Relaxed point defects in Mg3Mo4N8 (P63/mmc)

Each is one defect in a periodic cell, named by the atoms that it adds and removes. Nearby atoms may have rearranged, and its site needn't be the most stable one. Unless it was free, the lattice is the bulk crystal's, which may come from another functional.

One N vacancy (Mg18Mo24N47), relaxed in r2SCAN:
89
Lattice="-8.7108 -5.0292 0 8.7108 -5.0292 0 0 0 10.543" pbc="T T T"
N -7.238 -5.872 1.401
N -4.354 -5.912 1.394
N -1.395 -5.934 1.412
N 1.395 -5.934 1.412
N 4.354 -5.912 1.394
N 7.238 -5.872 1.401
N -5.842 -3.374 1.359
N -2.897 -3.355 1.39
N 2.897 -3.355 1.39
N 5.842 -3.374 1.359
N 0 -3.349 1.359
Mo -2.891 -6.716 2.64
Mo 2.891 -6.716 2.64
Mo -4.317 -4.236 2.627
Mo -1.472 -4.198 2.63
Mo 1.472 -4.198 2.63
Mo 4.317 -4.236 2.627
Mo -2.925 -1.71 2.623
Mo 2.925 -1.71 2.623
Mo 0 -1.649 2.636
Mo 0 -6.683 2.683
Mo -7.209 -4.282 2.662
Mo 7.209 -4.282 2.662
N 0 -8.412 3.619
N -7.204 -5.892 3.88
N -4.357 -5.912 3.863
N -1.411 -5.873 3.88
N 1.411 -5.873 3.88
N 4.357 -5.912 3.863
N 7.204 -5.892 3.88
N -5.802 -3.38 3.924
N -2.902 -3.353 3.866
N 2.902 -3.353 3.866
N 5.802 -3.38 3.924
N 0 -3.342 3.903
Mg -1.499 -7.514 5.304
Mg 1.499 -7.514 5.304
Mg -5.782 -5.042 5.29
Mg 0 -5.013 5.292
Mg 5.782 -5.042 5.29
Mg -4.337 -2.533 5.278
Mg -1.454 -2.521 5.282
Mg 1.454 -2.521 5.282
Mg 4.337 -2.533 5.278
N 0 -6.71 6.617
N -2.898 -1.678 6.633
N 2.898 -1.678 6.633
N -1.471 -9.2 6.664
N 1.471 -9.2 6.664
N -2.915 -6.722 6.664
N 2.915 -6.722 6.664
N -4.374 -4.177 6.67
N -1.431 -4.176 6.67
N 1.431 -4.176 6.67
N 4.374 -4.177 6.67
N 0 -1.695 6.671
Mo -2.907 -8.377 7.899
Mo 0 -8.404 7.907
Mo 2.907 -8.377 7.899
Mo -7.285 -5.848 7.906
Mo -4.341 -5.848 7.9
Mo -1.477 -5.845 7.898
Mo 1.477 -5.845 7.898
Mo 4.341 -5.848 7.9
Mo 7.285 -5.848 7.906
Mo -2.901 -3.378 7.907
Mo 0 -3.351 7.908
Mo 2.901 -3.378 7.907
N -1.471 -9.189 9.147
N 1.471 -9.189 9.147
N -2.932 -6.714 9.127
N 2.932 -6.714 9.127
N -4.379 -4.176 9.138
N -1.432 -4.18 9.141
N 1.432 -4.18 9.141
N 4.379 -4.176 9.138
N 0 -1.694 9.143
N 0 -6.706 9.188
N -2.897 -1.674 9.178
N 2.897 -1.674 9.178
Mg -1.56 -7.445 10.459
Mg 1.56 -7.445 10.459
Mg -5.802 -5.034 10.524
Mg 0 -5.025 10.535
Mg 5.802 -5.034 10.524
Mg -4.327 -2.537 10.531
Mg -1.447 -2.516 10.531
Mg 1.447 -2.516 10.531
Mg 4.327 -2.537 10.531
